Relaxed crystal structures

V5Si4 (P41212), relaxed in PBEsol:
{"group": "P4_12_12", "cell": {"a": 6.338, "c": 11.592}, "sites": [["V", "4a", 0.1631, 0.1631, 0], ["V", "8b", 0.0092, 0.8468, 0.122], ["V", "8b", 0.0127, 0.3347, 0.2231], ["Si", "8b", 0.0362, 0.3067, 0.8144], ["Si", "8b", 0.1353, 0.7917, 0.918]]}
